Relaxed structures: I-42d CuAlS2(101) on Amm2 BaTiO3(010)

3 cells of CuAlS2(101) on 4 of BaTiO3(010), with [13-1] along [20-1]; the film is strained by +0.4% and −2.9% in the plane and +1.1% along its normal. The learned potential PET-MAD placed the film on the substrate, for up to three pairs of terminations. DFT then relaxed up to 6 Å on each side of the interface, with the rest of the substrate held and the rest of the film rigid, and the same atoms of each slab alone.

The interface (24 Al, 28 Ba, 24 Cu, 84 O, 48 S and 28 Ti atoms), relaxed in r2SCAN+rVV10:
236
Lattice="7.9432 5.6833 0 -7.9432 5.6833 0 0 0 51.84" pbc="T T F"
O -5.96 7.101 6.608
O -1.988 7.101 6.608
O 1.984 7.101 6.608
O 5.955 7.101 6.608
Ba 0.003 0.006 7.667
Ba -3.968 5.689 7.667
Ba 0.003 5.689 7.667
Ba 3.975 5.689 7.667
O -3.977 3.015 7.765
O -0.005 3.015 7.765
O 3.967 3.015 7.765
O -0.005 8.698 7.765
Ti -1.976 2.628 7.85
Ti 1.995 2.628 7.85
Ti -1.976 8.311 7.85
Ti 1.995 8.311 7.85
O -5.961 4.432 9.151
O -1.989 4.432 9.151
O 1.982 4.432 9.151
O 5.954 4.432 9.151
O -1.985 1.513 9.27
O 1.986 1.513 9.27
O -1.985 7.196 9.27
O 1.986 7.196 9.27
O -0.003 0.065 10.6
Ti -5.951 5.599 10.597
Ti -1.98 5.599 10.597
Ti 1.992 5.599 10.597
Ti 5.964 5.599 10.597
O -3.975 5.748 10.6
O -0.003 5.748 10.6
O 3.968 5.748 10.6
Ba -3.969 2.854 10.65
Ba 0.003 2.854 10.65
Ba 3.975 2.854 10.65
Ba 0.003 8.537 10.65
O -5.957 4.355 12.014
O -1.986 4.354 12.014
O 1.986 4.354 12.014
O 5.957 4.354 12.014
O -1.986 1.513 12.06
O 1.986 1.513 12.06
O -1.986 7.196 12.06
O 1.986 7.196 12.06
Ba 0 0.008 13.454
Ti -1.986 2.783 13.454
Ti 1.986 2.783 13.454
O -3.972 2.919 13.454
O 0 2.919 13.454
O 3.972 2.919 13.454
Ba -3.972 5.691 13.454
Ba 0 5.691 13.454
Ba 3.972 5.691 13.454
Ti -1.986 8.466 13.454
Ti 1.986 8.466 13.454
O 0 8.603 13.454
O -1.986 1.513 14.848
O 1.986 1.513 14.848
O -1.986 7.196 14.848
O 1.986 7.196 14.848
O -5.957 4.355 14.895
O -1.986 4.354 14.895
O 1.986 4.354 14.895
O 5.957 4.354 14.895
O 0 0.078 16.288
Ba -3.972 2.849 16.288
Ba 0 2.849 16.288
Ba 3.972 2.849 16.288
Ti -5.957 5.625 16.288
Ti -1.986 5.625 16.288
Ti 1.986 5.625 16.288
Ti 5.957 5.625 16.288
O -3.972 5.761 16.288
O 0 5.761 16.288
O 3.972 5.761 16.288
Ba 0 8.532 16.288
O -1.986 1.513 17.729
O 1.986 1.513 17.729
O -5.957 4.355 17.682
O -1.986 4.354 17.682
O 1.986 4.354 17.682
O 5.957 4.354 17.682
O -1.986 7.196 17.729
O 1.986 7.196 17.729
Ba 0 0.008 19.123
Ti -1.986 2.783 19.123
Ti 1.986 2.783 19.123
O -3.972 2.919 19.123
O 0 2.919 19.123
O 3.972 2.919 19.123
Ba -3.972 5.691 19.123
Ba 0 5.691 19.123
Ba 3.972 5.691 19.123
Ti -1.986 8.466 19.123
Ti 1.986 8.466 19.123
O 0 8.603 19.123
O -1.992 1.539 20.508
O 1.984 1.531 20.523
O 1.963 7.169 20.506
O -5.955 4.352 20.6
O -2 4.366 20.613
O 1.976 4.356 20.6
O 5.944 4.351 20.612
O -1.979 7.194 20.552
Ba -3.976 2.886 21.918
Ba 0.017 2.857 21.899
Ba 4.033 2.885 21.93
Ti 2.047 5.694 21.925
Ba -0.009 8.571 21.928
O -0.034 0.082 21.985
Ti -5.913 5.643 21.989
Ti -1.97 5.647 21.95
Ti 6.022 5.622 22.036
O -0.054 5.732 21.989
O -3.965 5.817 21.972
O 3.904 5.778 21.96
O -2.072 1.537 23.323
O 1.949 7.263 23.264
O 1.972 1.469 23.382
O -5.906 4.494 23.414
O -2.082 4.409 23.464
O 1.995 4.397 23.473
O 5.861 4.49 23.475
O -1.891 7.189 23.555
O -0.025 9.039 24.538
Ti -1.949 2.784 24.612
Ti 2.152 2.792 24.572
O -0.097 2.886 24.607
O 3.976 2.851 24.61
Ti 1.986 8.539 24.642
O -4.078 3.014 24.725
Ba -0.006 5.597 24.764
Ti -1.781 8.486 24.837
Ba 3.856 5.849 24.937
Ba -3.932 5.698 25.049
Ba 0.012 0.231 25.22
O 1.536 7.282 25.843
O 5.684 7.291 26.055
O 2.04 1.993 26.248
O -1.126 7.54 26.261
S 1.666 9.819 27.074
S 4.558 3.919 27.18
S -1.243 4.156 27.262
Al 0.418 7.785 27.265
Al -2.101 2.152 27.731
Al 2.968 2.332 27.712
S -3.683 6.255 28.244
S 1.63 6.08 28.276
S 7.122 6.147 28.399
Al -4.916 4.488 28.837
Al 0.257 4.511 28.916
Al 5.823 4.407 28.958
S -3.66 2.654 29.313
S -0.77 8.352 29.302
S 1.648 2.804 29.459
Cu 2.967 6.608 30.045
Cu -2.245 6.761 29.987
Cu 0.469 0.996 30.191
S -6.163 4.906 30.677
S 4.427 4.942 30.657
S -1.004 4.956 30.718
Cu -2.387 3.183 31.157
Cu 3.013 3.245 31.24
Cu 0.345 8.874 31.205
S -0.949 1.528 31.891
S -3.563 7.199 31.854
S 1.722 7.168 31.88
Al -4.896 5.483 32.433
Al 0.367 5.464 32.428
Al 5.68 5.474 32.438
S -3.603 3.745 33.036
S 1.693 3.745 33.036
S -0.955 9.429 33.036
Al 0.367 2.037 33.642
Al -2.28 7.72 33.642
Al 3.015 7.72 33.642
S -6.223 6.017 34.189
S -0.927 6.017 34.189
S 4.368 6.017 34.189
Cu -2.301 4.309 34.824
Cu 2.995 4.309 34.824
Cu 0.347 9.992 34.824
S -0.913 2.591 35.416
S -3.561 8.274 35.416
S 1.735 8.274 35.416
Cu -4.947 6.557 36.007
Cu 0.348 6.557 36.007
Cu 5.644 6.557 36.007
S -3.576 4.847 36.644
S 1.72 4.847 36.644
S -0.928 10.53 36.644
Al 0.369 3.144 37.189
Al -2.278 8.828 37.189
Al 3.017 8.828 37.189
S 1.693 1.434 37.796
S -0.955 7.118 37.796
S 4.341 7.118 37.796
Al -2.28 5.409 38.402
Al 3.015 5.409 38.402
Al 0.367 11.092 38.402
S -0.927 3.706 38.949
S 4.368 3.706 38.949
S 1.721 9.389 38.949
Cu -2.301 1.998 39.584
Cu -4.949 7.681 39.584
Cu 0.347 7.681 39.584
S -3.561 5.963 40.177
S 1.735 5.963 40.177
S 7.03 5.963 40.177
Cu -4.948 4.242 40.772
Cu 0.347 4.242 40.772
Cu 5.643 4.242 40.772
S 1.723 2.524 41.397
S -0.925 8.208 41.397
S 4.371 8.208 41.397
Al 0.381 0.818 41.941
Al -2.266 6.501 41.941
Al 3.029 6.501 41.941
S -6.302 4.735 42.545
S -1.006 4.735 42.545
S 4.289 4.734 42.545
Al -2.371 3.062 43.274
Al 2.925 3.062 43.274
Al 0.277 8.745 43.274
S -1.048 1.235 43.648
S -3.696 6.919 43.648
S 1.599 6.919 43.648
Cu -4.608 4.851 43.99
Cu 0.687 4.851 43.99
Cu 5.983 4.851 43.99
Cu 0.482 2.343 44.621
Cu -2.166 8.027 44.621
Cu 3.13 8.027 44.621
S -3.246 3.616 45.239
S 2.049 3.616 45.239
S -0.598 9.3 45.239

The strained slab of I-42d CuAlS2(101) alone (24 Al, 24 Cu and 48 S atoms), relaxed in r2SCAN+rVV10:
96
Lattice="7.9432 5.6833 0 -7.9432 5.6833 0 0 0 32" pbc="T T F"
S -0.962 3.919 6.927
S 4.333 3.92 6.926
S 1.686 9.603 6.926
S -3.558 6.093 7.923
S 1.738 6.093 7.923
S 7.033 6.093 7.923
Al -1.893 2.352 8.064
Al -4.54 8.036 8.064
Al 0.755 8.036 8.064
Al -4.946 4.495 8.599
Al 0.349 4.495 8.599
Al 5.645 4.495 8.599
S -3.687 2.708 9.296
S 1.609 2.708 9.296
S -1.039 8.392 9.296
Cu 0.245 0.937 9.814
Cu -2.403 6.621 9.814
Cu 2.893 6.621 9.814
S -6.197 4.975 10.447
S -0.901 4.975 10.446
S 4.394 4.975 10.447
Cu -2.282 3.237 11.003
Cu 3.013 3.237 11.003
Cu 0.366 8.921 11.003
S -0.943 1.5 11.691
S -3.591 7.184 11.691
S 1.705 7.184 11.691
Al -4.925 5.463 12.236
Al 0.37 5.463 12.236
Al 5.665 5.463 12.236
S -3.601 3.745 12.841
S 1.694 3.745 12.841
S -0.953 9.429 12.841
Al 0.369 2.037 13.447
Al -2.279 7.72 13.447
Al 3.017 7.72 13.447
S -6.221 6.017 13.994
S -0.925 6.017 13.994
S 4.37 6.017 13.994
Cu -2.299 4.309 14.629
Cu 2.996 4.309 14.629
Cu 0.349 9.992 14.629
S -0.911 2.591 15.221
S -3.559 8.274 15.221
S 1.736 8.274 15.221
Cu -4.945 6.557 15.812
Cu 0.35 6.557 15.812
Cu 5.646 6.557 15.812
S -3.574 4.847 16.449
S 1.721 4.847 16.449
S -0.927 10.53 16.449
Al 0.371 3.144 16.994
Al -2.277 8.828 16.994
Al 3.019 8.828 16.994
S 1.694 1.434 17.601
S -0.953 7.118 17.601
S 4.342 7.118 17.601
Al -2.279 5.409 18.207
Al 3.017 5.409 18.207
Al 0.369 11.092 18.207
S -0.925 3.706 18.754
S 4.37 3.706 18.754
S 1.722 9.389 18.754
Cu -2.299 1.998 19.389
Cu -4.947 7.681 19.389
Cu 0.349 7.681 19.389
S -3.559 5.963 19.982
S 1.736 5.963 19.982
S 7.032 5.963 19.982
Cu -4.946 4.242 20.577
Cu 0.349 4.242 20.577
Cu 5.645 4.242 20.577
S 1.725 2.524 21.202
S -0.923 8.208 21.202
S 4.372 8.208 21.202
Al 0.383 0.818 21.746
Al -2.265 6.501 21.746
Al 3.031 6.501 21.746
S -6.3 4.735 22.35
S -1.005 4.734 22.35
S 4.291 4.734 22.35
Al -2.369 3.062 23.079
Al 2.926 3.062 23.079
Al 0.279 8.745 23.079
S -1.047 1.235 23.453
S -3.694 6.918 23.453
S 1.601 6.919 23.453
Cu -4.606 4.851 23.795
Cu 0.689 4.851 23.795
Cu 5.985 4.851 23.795
Cu 0.484 2.343 24.427
Cu -2.164 8.027 24.427
Cu 3.131 8.027 24.427
S -3.244 3.616 25.044
S 2.051 3.616 25.044
S -0.597 9.3 25.044

The interface (24 Al, 28 Ba, 24 Cu, 84 O, 48 S and 28 Ti atoms), relaxed in r2SCAN+rVV10:
236
Lattice="7.9432 5.6833 0 -7.9432 5.6833 0 0 0 51.84" pbc="T T F"
O -5.96 7.101 6.524
O -1.988 7.101 6.524
O 1.984 7.101 6.524
O 5.955 7.101 6.524
Ba 0.003 0.006 7.584
Ba -3.968 5.689 7.584
Ba 0.003 5.689 7.584
Ba 3.975 5.689 7.584
O -3.977 3.015 7.681
O -0.005 3.015 7.681
O 3.967 3.015 7.681
O -0.005 8.698 7.681
Ti -1.976 2.628 7.767
Ti 1.995 2.628 7.767
Ti -1.976 8.311 7.767
Ti 1.995 8.311 7.767
O -5.961 4.432 9.067
O -1.989 4.432 9.067
O 1.982 4.432 9.067
O 5.954 4.432 9.067
O -1.985 1.513 9.187
O 1.986 1.513 9.187
O -1.985 7.196 9.187
O 1.986 7.196 9.187
O -0.003 0.065 10.517
Ti -5.951 5.599 10.513
Ti -1.98 5.599 10.513
Ti 1.992 5.599 10.513
Ti 5.964 5.599 10.513
O -3.975 5.748 10.517
O -0.003 5.748 10.517
O 3.968 5.748 10.517
Ba -3.969 2.854 10.566
Ba 0.003 2.854 10.566
Ba 3.975 2.854 10.566
Ba 0.003 8.537 10.566
O -5.957 4.355 11.93
O -1.986 4.354 11.93
O 1.986 4.354 11.93
O 5.957 4.354 11.93
O -1.986 1.513 11.977
O 1.986 1.513 11.977
O -1.986 7.196 11.977
O 1.986 7.196 11.977
Ba 0 0.008 13.371
Ti -1.986 2.783 13.371
Ti 1.986 2.783 13.371
O -3.972 2.919 13.371
O 0 2.919 13.371
O 3.972 2.919 13.371
Ba -3.972 5.691 13.371
Ba 0 5.691 13.371
Ba 3.972 5.691 13.371
Ti -1.986 8.466 13.371
Ti 1.986 8.466 13.371
O 0 8.603 13.371
O -1.986 1.513 14.765
O 1.986 1.513 14.765
O -5.957 4.355 14.811
O -1.986 4.354 14.811
O 1.986 4.354 14.811
O 5.957 4.354 14.811
O -1.986 7.196 14.765
O 1.986 7.196 14.765
O 0 0.078 16.205
Ba -3.972 2.849 16.205
Ba 0 2.849 16.205
Ba 3.972 2.849 16.205
Ti -5.957 5.625 16.205
Ti -1.986 5.625 16.205
Ti 1.986 5.625 16.205
Ti 5.957 5.625 16.205
O -3.972 5.761 16.205
O 0 5.761 16.205
O 3.972 5.761 16.205
Ba 0 8.532 16.205
O -1.986 1.513 17.645
O 1.986 1.513 17.645
O -5.957 4.355 17.599
O -1.986 4.354 17.599
O 1.986 4.354 17.599
O 5.957 4.354 17.599
O -1.986 7.196 17.645
O 1.986 7.196 17.645
Ba 0 0.008 19.039
Ti -1.986 2.783 19.039
Ti 1.986 2.783 19.039
O -3.972 2.919 19.039
O 0 2.919 19.039
O 3.972 2.919 19.039
Ba -3.972 5.691 19.039
Ba 0 5.691 19.039
Ba 3.972 5.691 19.039
Ti -1.986 8.466 19.039
Ti 1.986 8.466 19.039
O 0 8.603 19.039
O -1.982 1.529 20.405
O 1.995 1.529 20.414
O -1.981 7.203 20.425
O 1.991 7.199 20.428
O -5.951 4.346 20.512
O 5.967 4.346 20.512
O -1.98 4.359 20.521
O 1.995 4.359 20.513
Ba -3.994 2.876 21.844
Ba -0.01 2.871 21.798
Ba 3.987 2.868 21.83
O 0.032 0.098 21.869
Ti -6.028 5.612 21.915
Ti -2.055 5.639 21.906
Ti 1.935 5.649 21.877
Ti 5.92 5.613 21.916
O -3.939 5.767 21.898
O 0.04 5.769 21.886
O 4.002 5.769 21.894
Ba -0.015 8.561 21.887
O -1.991 1.547 23.186
O 2.004 1.494 23.228
O -1.942 7.211 23.262
O 1.982 7.242 23.262
O -5.984 4.44 23.367
O -1.996 4.455 23.374
O 2 4.476 23.366
O 6.02 4.479 23.369
Ti -1.947 2.739 24.534
Ti 1.974 2.781 24.492
O 0.011 2.978 24.533
O 4.024 3.025 24.509
O -3.982 3.007 24.664
Ti -2.023 8.369 24.677
Ti 2.01 8.403 24.666
Ba -0.01 5.764 24.812
Ba 3.982 5.774 24.8
O -0.018 8.704 24.767
Ba -4.02 5.735 24.895
Ba 0.032 0.058 24.991
O -1.95 1.521 25.866
O 2.11 1.802 25.96
O 1.959 7.149 25.966
O -2.102 7.158 25.991
Cu 3.132 2.863 27.223
Cu -1.825 2.74 27.32
S -5.867 4.541 27.341
Cu 1.053 8.199 27.332
S 4.734 4.333 27.417
S -0.627 4.517 27.542
Cu -1.995 6.349 27.874
Cu 3.531 5.893 28.476
Cu -7.039 5.954 28.589
S 4.52 7.896 28.802
S -0.599 7.95 28.775
S 1.848 2.26 28.964
Al -4.722 4.029 29.206
Al -2.056 9.603 29.27
Al 0.474 3.995 29.373
S -3.341 5.759 29.721
S 1.881 5.664 29.95
S 7.122 5.688 29.929
Al -2.088 1.762 30.563
Al -4.648 7.396 30.569
Al 0.658 7.45 30.563
S 4.64 3.423 31.087
S 2.009 9.174 31.063
S -0.769 3.461 31.167
Cu -2.146 5.241 31.626
Cu 3.255 5.14 31.694
Cu 0.583 10.861 31.671
S -5.953 6.878 32.328
S -0.653 6.888 32.306
S 4.607 6.869 32.336
Cu 0.609 2.944 32.903
Cu -2.039 8.627 32.903
Cu 3.257 8.627 32.903
S -3.315 4.654 33.539
S 1.98 4.654 33.539
S -0.668 10.338 33.539
Al -4.665 6.357 34.084
Al 0.63 6.357 34.084
Al 5.926 6.357 34.084
S -0.694 2.383 34.692
S -3.342 8.067 34.692
S 1.953 8.066 34.692
Al -2.02 4.092 35.298
Al 3.276 4.092 35.298
Al 0.628 9.775 35.298
S -5.962 5.795 35.845
S -0.667 5.795 35.845
S 4.629 5.795 35.845
Cu 0.607 1.82 36.48
Cu -2.04 7.503 36.48
Cu 3.255 7.503 36.48
S -3.3 3.538 37.072
S 1.995 3.538 37.072
S -0.652 9.221 37.072
Cu -4.686 5.255 37.663
Cu 0.609 5.255 37.663
Cu 5.904 5.254 37.663
S -0.668 1.282 38.299
S -3.315 6.965 38.299
S 1.98 6.965 38.299
Al -2.018 2.984 38.845
Al 3.278 2.984 38.845
Al 0.63 8.668 38.845
S -5.99 4.694 39.452
S -0.694 4.694 39.452
S 4.601 4.694 39.452
Al 0.628 0.72 40.058
Al -2.02 6.403 40.058
Al 3.276 6.403 40.058
S -3.335 2.445 40.593
S 1.961 2.445 40.593
S -0.687 8.128 40.593
Cu -4.642 4.188 41.294
Cu 0.653 4.188 41.294
Cu -1.994 9.871 41.294
S -3.301 5.944 41.842
S 1.994 5.944 41.842
S 7.289 5.944 41.842
Cu -2.193 1.911 42.49
Cu -4.841 7.594 42.49
Cu 0.455 7.594 42.49
S -0.779 3.65 42.977
S 4.517 3.65 42.977
S 1.869 9.333 42.977
Al -7.328 5.434 43.675
Al -2.033 5.434 43.675
Al 3.262 5.434 43.675
Al -4.259 3.289 44.178
Al 1.037 3.289 44.178
Al -1.611 8.972 44.178
S -5.95 7.025 44.385
S -0.654 7.025 44.385
S 4.641 7.025 44.385
S -3.354 4.855 45.335
S 1.941 4.855 45.335
S -0.707 10.538 45.335

The strained slab of I-42d CuAlS2(101) alone (24 Al, 24 Cu and 48 S atoms), relaxed in r2SCAN+rVV10:
96
Lattice="7.9432 5.6833 0 -7.9432 5.6833 0 0 0 32" pbc="T T F"
S -5.628 4.59 6.958
S -0.332 4.591 6.959
S 4.963 4.59 6.959
Cu -1.903 3.302 7.523
Cu 3.392 3.302 7.523
Cu 0.744 8.985 7.523
Cu -7.02 5.817 8.194
Cu -1.724 5.817 8.194
Cu 3.571 5.817 8.194
S 1.871 2.199 8.53
S -0.777 7.882 8.53
S 4.519 7.883 8.53
Al -4.758 4.013 8.921
Al 0.538 4.013 8.921
Al -2.11 9.696 8.921
S -3.398 5.688 9.645
S 1.897 5.688 9.645
S 7.193 5.688 9.645
Al -2.014 1.772 10.259
Al -4.662 7.455 10.259
Al 0.633 7.455 10.259
S -0.66 3.47 10.791
S 4.635 3.47 10.791
S 1.987 9.153 10.791
Cu -2.035 5.187 11.409
Cu 3.26 5.187 11.41
Cu 0.613 10.87 11.409
S -5.945 6.907 12.026
S -0.65 6.907 12.026
S 4.646 6.907 12.026
Cu 0.616 2.962 12.61
Cu -2.032 8.645 12.61
Cu 3.264 8.645 12.61
S -3.308 4.673 13.246
S 1.987 4.673 13.246
S -0.661 10.356 13.246
Al -4.659 6.375 13.791
Al 0.637 6.375 13.791
Al 5.932 6.375 13.791
S -0.687 2.402 14.399
S -3.335 8.085 14.399
S 1.96 8.085 14.399
Al -2.013 4.111 15.005
Al 3.283 4.111 15.005
Al 0.635 9.794 15.005
S -5.955 5.813 15.552
S -0.66 5.813 15.552
S 4.636 5.813 15.552
Cu 0.614 1.838 16.187
Cu -2.033 7.522 16.187
Cu 3.262 7.521 16.187
S -3.293 3.556 16.779
S 2.002 3.556 16.779
S -0.646 9.239 16.779
Cu -4.679 5.273 17.37
Cu 0.616 5.273 17.37
Cu 5.911 5.273 17.37
S -0.661 1.301 18.006
S -3.308 6.984 18.006
S 1.987 6.984 18.006
Al -2.011 3.003 18.551
Al 3.285 3.003 18.551
Al 0.637 8.686 18.551
S -5.983 4.713 19.159
S -0.687 4.713 19.159
S 4.608 4.713 19.159
Al 0.635 0.738 19.765
Al -2.013 6.421 19.765
Al 3.283 6.421 19.765
S -3.328 2.463 20.3
S 1.968 2.463 20.3
S -0.68 8.146 20.3
Cu -4.635 4.206 21
Cu 0.66 4.206 21
Cu -1.988 9.889 21
S -3.295 5.963 21.549
S 2.001 5.963 21.549
S 7.296 5.963 21.549
Cu -2.186 1.93 22.197
Cu -4.834 7.613 22.197
Cu 0.461 7.613 22.197
S -0.772 3.668 22.683
S 4.524 3.668 22.683
S 1.876 9.352 22.683
Al -7.322 5.453 23.382
Al -2.026 5.453 23.382
Al 3.269 5.453 23.382
Al -4.252 3.308 23.884
Al 1.044 3.308 23.884
Al -1.604 8.991 23.884
S -5.943 7.044 24.092
S -0.648 7.044 24.092
S 4.648 7.044 24.092
S -3.347 4.874 25.041
S 1.948 4.874 25.041
S -0.7 10.557 25.041
